Relaxed crystal structures

SeOBr2 (Cm), relaxed in r2SCAN+D4:
{"group": "Cm", "cell": {"a": 9.46, "b": 7.777, "c": 4.442, "beta": 126.64}, "sites": [["Se", "2a", 0, 0, 0], ["O", "2a", 0.9675, 0, 0.3185], ["Br", "4b", 0.1984, 0.2322, 0.1633]]}

NSe2Br3 (Fmm2), relaxed in r2SCAN+D4:
{"group": "Fmm2", "cell": {"a": 6.972, "b": 15.2, "c": 6.676}, "sites": [["N", "4a", 0, 0, 0.5], ["Se", "8c", 0, 0.0989, 0.3676], ["Br", "4a", 0, 0, 0.0338], ["Br", "8c", 0, 0.1871, 0.6735]]}

Se6Br4 (C2/m), relaxed in r2SCAN+D4:
{"group": "C2/m", "cell": {"a": 21.408, "b": 7.281, "c": 4.377, "beta": 111.34}, "sites": [["Se", "4i", 0.1043, 0, 0.3563], ["Se", "8j", 0.0541, 0.2493, 0.9976], ["Br", "4i", 0.2179, 0, 0.2573], ["Br", "4i", 0.3296, 0, 0.2021]]}

SeBr2 (R-3), relaxed in r2SCAN+D4:
{"group": "R-3", "cell": {"a": 18.794, "c": 5.824}, "sites": [["Se", "18f", 0.1123, 0.1144, 0.0907], ["Br", "18f", 0.2184, 0.1844, 0.6925], ["Br", "18f", 0.3006, 0.2166, 0.3546]]}

SeIBr (R3), relaxed in r2SCAN+D4:
{"group": "R3", "cell": {"a": 19.517, "c": 6.198}, "sites": [["Se", "9b", 0.1091, 0.1089, 0.088], ["Se", "9b", 0.8907, 0.8912, 0.9163], ["Br", "9b", 0.2089, 0.1781, 0.7106], ["Br", "9b", 0.2855, 0.2138, 0.3851], ["I", "9b", 0.7803, 0.8218, 0.3317], ["I", "9b", 0.6906, 0.7891, 0.6964]]}

Se6Br4 (C2/m), relaxed in r2SCAN+D4:
{"group": "C2/m", "cell": {"a": 7.289, "b": 16.443, "c": 6.124, "beta": 102.01}, "sites": [["Se", "4i", 0.2185, 0, 0.8166], ["Se", "8j", 0.167, 0.1101, 0.041], ["Br", "8j", 0.2353, 0.2097, 0.6631]]}

Se2Br3Cl (R3), relaxed in r2SCAN+D4:
{"group": "R3", "cell": {"a": 18.457, "c": 5.825}, "sites": [["Se", "9b", 0.1164, 0.115, 0.0915], ["Se", "9b", 0.8833, 0.8847, 0.9113], ["Br", "9b", 0.2225, 0.1847, 0.6907], ["Br", "9b", 0.3039, 0.2189, 0.3487], ["Br", "9b", 0.7806, 0.8147, 0.3015], ["Cl", "9b", 0.7037, 0.7787, 0.6262]]}

Se2IBr2Cl (R3), relaxed in r2SCAN+D4:
{"group": "R3", "cell": {"a": 18.544, "c": 6.146}, "sites": [["Se", "9b", 0.1202, 0.1102, 0.0888], ["Se", "9b", 0.8802, 0.8899, 0.917], ["I", "9b", 0.2276, 0.1799, 0.6871], ["Br", "9b", 0.3107, 0.2202, 0.3317], ["Br", "9b", 0.783, 0.8167, 0.2967], ["Cl", "9b", 0.7141, 0.7729, 0.6141]]}

Se6Br4 (C2/m), relaxed in rev-vdW-DF2:
{"group": "C2/m", "cell": {"a": 7.047, "b": 16.093, "c": 6.182, "beta": 108.82}, "sites": [["Se", "4i", 0.2052, 0, 0.8135], ["Se", "8j", 0.1818, 0.1149, 0.0479], ["Br", "8j", 0.2474, 0.2088, 0.6728]]}
